Relaxed point defects in V2WO6 (P42/mnm)

Each is one defect in a periodic cell, named by the atoms that it adds and removes. Nearby atoms may have rearranged, and its site needn't be the most stable one. Unless it was free, the lattice is the bulk crystal's, which may come from another functional.

One W vacancy (O60V20W9), relaxed in r2SCAN+U:
89
Lattice="4.6269 0 -8.9626 0 9.2539 -8.9626 4.6269 -13.8808 26.8877" pbc="T T T"
V 4.62 4.624 -11.953
O 3.236 7.826 -12.017
O 3.677 5.551 -10.367
V 2.168 7.088 -10.441
O 3.258 3.217 -8.956
W 4.559 4.707 -8.967
O 5.518 3.714 -7.537
O 3.688 5.542 -7.544
O 3.625 1 -7.284
V 4.627 -0.001 -6.006
O 6.012 1.418 -5.906
O 3.191 3.25 -5.913
O 1.429 6.016 -5.923
O 5.574 -0.957 -4.498
O 3.644 0.961 -4.503
W 2.338 2.345 -4.46
O 0.94 3.679 -4.495
O 6.016 1.395 -3.059
V 4.611 -0.026 -3.012
O 1.393 1.431 -3.018
O 3.203 3.228 -3.044
O 5.529 -0.923 -1.408
O 3.727 0.911 -1.434
V 2.16 2.222 -1.361
O 0.878 3.729 -1.442
O 1.445 1.453 -0.108
O 5.982 -3.278 0.003
O 3.219 -1.356 -0.002
W 4.628 0.019 -0.001
O 3.256 3.278 -0.046
O 5.521 -0.94 1.405
O 3.698 0.91 1.425
V 6.94 -2.324 1.483
V 2.164 -2.168 1.463
V 2.293 2.366 1.501
O 1.01 -0.992 1.665
V 4.632 -4.631 2.995
O 3.24 -1.427 3.04
V 4.618 -0.011 2.986
O 6.015 -3.225 3.065
O 7.837 -1.395 3.056
O 5.57 -5.575 4.5
O 3.665 -3.668 4.495
W 2.319 -2.332 4.476
W 6.941 -2.306 4.485
O 5.564 -0.937 4.462
O 3.657 0.97 4.474
W 2.318 2.309 4.482
O 1.393 -3.22 5.904
O 5.992 -3.181 5.923
O 3.217 -1.391 5.9
V 4.636 -4.619 5.975
V 4.618 -0.001 5.967
O 8.239 -3.631 7.288
V 6.964 -7.001 7.464
O 3.738 -3.706 7.539
V 7.079 -2.455 7.5
V 2.321 -2.319 7.478
O 5.571 -5.547 7.557
O 5.999 -7.913 9.009
W 4.64 -4.671 8.964
O 6.029 -3.271 8.965
O 3.281 -1.359 8.957
O 7.818 -6.098 9.071
V 7.095 -6.863 10.325
O 8.373 -8.368 10.412
O 5.533 -5.55 10.387
O 3.73 -3.719 10.383
O 6.03 -7.84 12.009
O 3.213 -5.999 12.028
O 7.846 -6.05 11.98
V 4.646 -4.601 11.976
W 6.921 -6.977 13.425
O 8.294 -8.296 13.453
O 5.588 -5.57 13.464
O 3.658 -3.649 13.465
O 7.802 -10.626 14.886
O 6.048 -7.869 14.872
O 3.22 -6.026 14.873
V 4.625 -4.628 14.972
O 5.622 -5.631 16.253
O 5.571 -10.177 16.513
O 3.741 -8.353 16.488
W 4.701 -9.347 17.931
O 5.991 -7.849 17.921
O 5.579 -10.183 19.33
V 7.078 -11.717 19.404
V 4.63 -9.254 20.918
O 5.998 -12.439 20.976
